Relaxed structures: P6222 TaGe2(0001) on Pnma PdSi(101)

4 cells of TaGe2(0001) on 3 of PdSi(101), with [1-100] along [10-1]; the film is strained by +3.4% and −3.0% in the plane and +0.1% along its normal. The learned potential PET-MAD placed the film on the substrate, for up to three pairs of terminations. DFT then relaxed up to 6 Å on each side of the interface, with the rest of the substrate held and the rest of the film rigid, and the same atoms of each slab alone.

The interface (48 Ge, 36 Pd, 36 Si and 24 Ta atoms), relaxed in r2SCAN+rVV10:
144
Lattice="0 8.3156 0 -10.2335 0 0 0 0 38.4" pbc="T T F"
Pd -7.68 3.896 7.175
Pd -4.269 3.896 7.175
Pd -0.858 3.896 7.175
Pd -9.388 8.047 7.188
Pd -5.977 8.047 7.188
Pd -2.566 8.047 7.188
Si -7.678 1.481 7.25
Si -4.267 1.481 7.25
Si -0.856 1.481 7.25
Si -7.678 6.274 7.789
Si -4.267 6.274 7.789
Si -0.856 6.274 7.789
Si -9.384 4.335 8.722
Si -5.973 4.335 8.722
Si -2.562 4.335 8.722
Si -9.377 0.78 9.31
Si -5.966 0.78 9.31
Si -2.555 0.78 9.31
Pd -7.671 2.489 9.629
Pd -4.26 2.489 9.629
Pd -0.848 2.489 9.629
Pd -9.383 6.646 9.668
Pd -5.972 6.646 9.668
Pd -2.561 6.646 9.668
Pd -7.676 0.103 11.173
Pd -4.265 0.103 11.173
Pd -0.854 0.103 11.173
Pd -9.38 4.231 11.181
Pd -5.969 4.231 11.181
Pd -2.558 4.231 11.181
Si -7.676 5.992 11.423
Si -4.265 5.992 11.423
Si -0.854 5.992 11.423
Si -7.675 2.482 12.007
Si -4.264 2.482 12.007
Si -0.853 2.482 12.007
Si -9.381 0.513 12.88
Si -5.97 0.513 12.88
Si -2.558 0.513 12.88
Si -9.385 5.318 13.46
Si -5.986 5.308 13.496
Si -2.546 5.315 13.498
Pd -9.387 2.889 13.733
Pd -5.993 2.9 13.74
Pd -2.526 2.912 13.74
Pd -7.671 7.085 13.694
Pd -4.276 7.065 13.722
Pd -0.855 7.091 13.694
Pd -7.733 4.711 15.248
Pd -9.379 0.513 15.312
Pd -5.975 0.474 15.288
Pd -2.567 0.486 15.262
Pd -4.265 4.687 15.268
Pd -0.781 4.678 15.294
Si -7.668 2.265 15.509
Si -4.279 2.26 15.506
Si -0.859 2.259 15.643
Si -7.771 7.006 16.093
Si -0.704 7.009 16.085
Si -4.287 7.074 16.211
Si -2.572 5.188 16.994
Si -5.915 5.163 17.127
Si -2.668 1.564 17.433
Si -9.481 5.021 17.434
Si -6.045 1.54 17.581
Si -9.341 1.719 17.66
Pd -7.569 3.384 17.674
Pd -2.347 7.502 17.723
Pd -4.304 3.339 17.785
Pd -6.17 7.476 17.786
Pd -1.12 3.409 17.868
Pd -9.357 7.51 17.886
Ge -7.838 6.845 19.849
Ge -0.607 8.159 19.789
Ta -7.909 1.291 19.903
Ge -2.823 4.124 19.872
Ge -8.034 4.229 19.905
Ge -3.01 6.753 19.946
Ge -0.241 2.479 19.954
Ge -5.452 2.654 20.002
Ta -5.462 5.386 19.957
Ta -0.31 5.46 19.982
Ge -5.253 8.205 19.957
Ta -2.887 1.284 20.058
Ge -9.283 0.583 22.1
Ta -9.267 3.378 22.118
Ge -9.208 6.144 22.142
Ge -4.16 0.608 22.247
Ge -1.554 1.94 22.199
Ge -6.693 1.954 22.188
Ta -4.089 3.34 22.2
Ge -1.594 4.75 22.178
Ge -6.728 4.78 22.174
Ge -4.125 6.068 22.208
Ta -6.708 7.542 22.184
Ta -1.557 7.49 22.181
Ge -6.677 0.607 24.438
Ge -1.537 0.593 24.443
Ge -9.277 1.948 24.398
Ge -9.222 4.769 24.415
Ge -4.109 4.755 24.448
Ge -6.724 6.112 24.435
Ge -1.606 6.097 24.434
Ta -9.245 7.521 24.445
Ge -4.163 1.952 24.456
Ta -6.691 3.368 24.456
Ta -1.574 3.351 24.458
Ta -4.136 7.499 24.472
Ta -7.971 1.276 26.682
Ta -2.855 1.276 26.682
Ge -5.416 2.648 26.687
Ge -0.3 2.648 26.687
Ge -7.971 4.061 26.683
Ge -2.855 4.061 26.683
Ta -5.413 5.434 26.682
Ta -0.296 5.434 26.682
Ge -7.975 6.806 26.687
Ge -2.858 6.806 26.687
Ge -5.413 8.219 26.683
Ge -0.296 8.219 26.683
Ge -9.27 0.619 28.928
Ge -4.154 0.619 28.928
Ge -6.664 1.93 28.931
Ge -1.548 1.93 28.931
Ta -9.248 3.353 28.876
Ta -4.132 3.353 28.876
Ge -6.712 4.777 28.928
Ge -1.595 4.777 28.928
Ge -9.223 6.087 28.931
Ge -4.106 6.087 28.931
Ta -6.69 7.511 28.876
Ta -1.573 7.511 28.876
Ta -6.691 3.356 31.051
Ta -1.574 3.356 31.051
Ta -9.249 7.514 31.051
Ta -4.133 7.514 31.051
Ge -6.731 0.53 31.276
Ge -1.614 0.53 31.276
Ge -9.211 2.033 31.276
Ge -4.095 2.033 31.276
Ge -9.289 4.688 31.276
Ge -4.173 4.688 31.276
Ge -6.653 6.191 31.276
Ge -1.536 6.191 31.276

The strained slab of P6222 TaGe2(0001) alone (48 Ge and 24 Ta atoms), relaxed in r2SCAN+rVV10:
72
Lattice="0 8.3156 0 -10.2335 0 0 0 0 25.6" pbc="T T F"
Ge -7.404 7.199 6.586
Ge -0.892 7.811 6.587
Ge -5.244 0.114 6.891
Ge -3.05 6.577 6.881
Ge -0.109 2.539 6.979
Ge -8.172 4.158 6.982
Ge -5.809 2.968 7.061
Ge -2.467 3.72 7.05
Ta -2.798 1.094 7.313
Ta -7.954 1.382 7.344
Ta -0.333 5.313 7.343
Ta -5.498 5.602 7.31
Ge -9.337 0.507 9.324
Ge -1.446 1.953 9.347
Ge -6.843 4.741 9.348
Ge -9.186 6.185 9.325
Ta -6.683 7.51 9.327
Ta -1.606 7.498 9.327
Ge -4.24 0.584 9.371
Ge -6.611 1.973 9.422
Ta -9.26 3.345 9.448
Ta -4.143 3.344 9.413
Ge -1.678 4.72 9.419
Ge -4.048 6.106 9.366
Ge -6.679 0.581 11.641
Ge -1.572 0.584 11.614
Ge -9.281 1.907 11.629
Ge -4.153 1.935 11.635
Ge -9.242 4.783 11.628
Ge -4.137 4.757 11.632
Ge -6.718 6.108 11.616
Ge -1.611 6.11 11.641
Ta -1.588 3.334 11.69
Ta -6.7 3.358 11.69
Ta -9.261 7.503 11.717
Ta -4.144 7.503 11.684
Ta -7.982 1.267 13.906
Ta -2.865 1.267 13.906
Ge -5.427 2.639 13.91
Ge -0.31 2.639 13.91
Ge -7.982 4.052 13.907
Ge -2.865 4.052 13.907
Ta -5.423 5.425 13.906
Ta -0.307 5.425 13.906
Ge -7.985 6.797 13.91
Ge -2.868 6.797 13.91
Ge -5.423 8.21 13.907
Ge -0.307 8.21 13.907
Ta -9.259 3.344 16.099
Ta -4.142 3.344 16.099
Ta -6.7 7.502 16.099
Ta -1.584 7.502 16.099
Ge -9.281 0.61 16.151
Ge -4.164 0.61 16.151
Ge -6.675 1.92 16.154
Ge -1.558 1.92 16.154
Ge -6.722 4.768 16.151
Ge -1.606 4.768 16.151
Ge -9.233 6.078 16.154
Ge -4.116 6.078 16.154
Ta -6.701 3.347 18.274
Ta -1.584 3.347 18.274
Ta -9.259 7.505 18.274
Ta -4.143 7.505 18.274
Ge -6.741 0.521 18.499
Ge -1.624 0.521 18.499
Ge -9.222 2.023 18.499
Ge -4.105 2.023 18.499
Ge -9.3 4.678 18.499
Ge -4.183 4.678 18.499
Ge -6.663 6.181 18.499
Ge -1.546 6.181 18.499
